Relaxed point defects in PdTe (P63/mmc)

Each is one defect in a periodic cell, named by the atoms that it adds and removes. Nearby atoms may have rearranged, and its site needn't be the most stable one. Unless it was free, the lattice is the bulk crystal's, which may come from another functional.

One Te vacancy (Pd24Te23), relaxed in r2SCAN:
47
Lattice="8.365 0 -5.7385 -4.1825 7.2443 -5.7385 4.1825 7.2443 5.7385" pbc="T T T"
Pd 6.255 3.622 -8.595
Pd 0.022 7.245 -8.605
Pd 4.164 7.21 -8.609
Te 2.136 8.497 -7.269
Te 6.212 8.468 -7.269
Te 4.156 4.814 -7.173
Pd 4.173 7.228 -5.751
Pd 6.293 10.866 -5.751
Pd 2.113 3.623 -5.729
Pd 6.235 3.623 -5.738
Pd -0.022 7.245 -5.742
Te 4.238 2.424 -4.282
Te 2.08 6.043 -4.304
Te 6.294 5.984 -4.326
Te -2.127 6.081 -4.282
Te 8.365 9.646 -4.304
Te -0.056 9.668 -4.326
Te 4.183 9.659 -4.333
Te 6.31 13.325 -4.326
Pd 2.101 3.639 -2.857
Pd 6.253 3.655 -2.87
Pd 4.193 7.225 -2.879
Pd 8.355 7.225 -2.866
Pd -0.011 7.263 -2.866
Pd -2.052 10.868 -2.87
Pd 2.069 10.867 -2.879
Pd 6.285 10.885 -2.879
Te 8.382 4.768 -1.53
Te 4.183 4.861 -1.435
Te 2.082 8.446 -1.435
Te 6.283 8.446 -1.435
Te 0.027 12.058 -1.435
Te 4.183 12.084 -1.435
Te 2.047 1.253 -1.339
Te -0.017 4.768 -1.339
Te 10.518 8.468 -1.339
Pd 6.264 3.639 -0.013
Pd 2.112 3.655 0.001
Pd 0.01 7.225 -0.003
Pd 4.172 7.225 0.01
Pd 8.376 7.263 -0.003
Pd 2.08 10.885 0.01
Pd 0.019 14.454 0.001
Te 6.285 6.043 1.435
Te 2.071 5.984 1.456
Te 4.183 9.659 1.464
Pd 4.192 7.228 2.882

One Pd vacancy (Pd23Te24), relaxed in r2SCAN:
47
Lattice="8.365 0 -5.7385 -4.1825 7.2443 -5.7385 4.1825 7.2443 5.7385" pbc="T T T"
Pd 4.183 7.244 -8.694
Te 4.185 4.837 -7.195
Te 2.097 8.446 -7.195
Te 6.266 8.45 -7.195
Pd 4.183 7.244 -5.759
Pd 2.091 3.622 -5.739
Pd 6.304 3.586 -5.737
Pd -0.046 7.236 -5.737
Pd 6.29 10.911 -5.737
Te 4.217 2.427 -4.34
Te 8.379 2.421 -4.252
Te -2.093 6.021 -4.252
Te 2.093 6.024 -4.305
Te 6.284 6.044 -4.305
Te -0.006 9.623 -4.34
Te 4.171 9.664 -4.305
Te 8.337 9.682 -4.34
Te 6.261 13.291 -4.252
Pd 4.183 0 -2.869
Pd -2.091 3.622 -2.869
Pd 2.114 3.599 -2.876
Pd 6.306 3.63 -2.863
Pd -0.009 7.213 -2.863
Pd 4.183 7.244 -2.869
Pd 8.374 7.276 -2.876
Pd 2.059 10.858 -2.876
Pd 6.251 10.89 -2.863
Te 2.104 1.198 -1.486
Te 10.458 8.467 -1.486
Te -0.014 12.067 -1.486
Te 0.028 4.806 -1.398
Te 4.194 4.824 -1.434
Te 8.371 4.865 -1.398
Te 2.081 8.444 -1.434
Te 6.272 8.464 -1.434
Te 4.148 12.061 -1.398
Pd 2.075 3.578 -0.002
Pd 6.274 3.622 0
Pd 0 7.244 0
Pd 4.183 7.244 0.021
Pd 8.411 7.252 -0.002
Pd 2.061 10.903 -0.002
Te 2.099 6.039 1.456
Te 6.268 6.042 1.456
Te 4.18 9.652 1.456
Pd 2.091 3.622 2.869
Pd 4.183 7.244 2.956
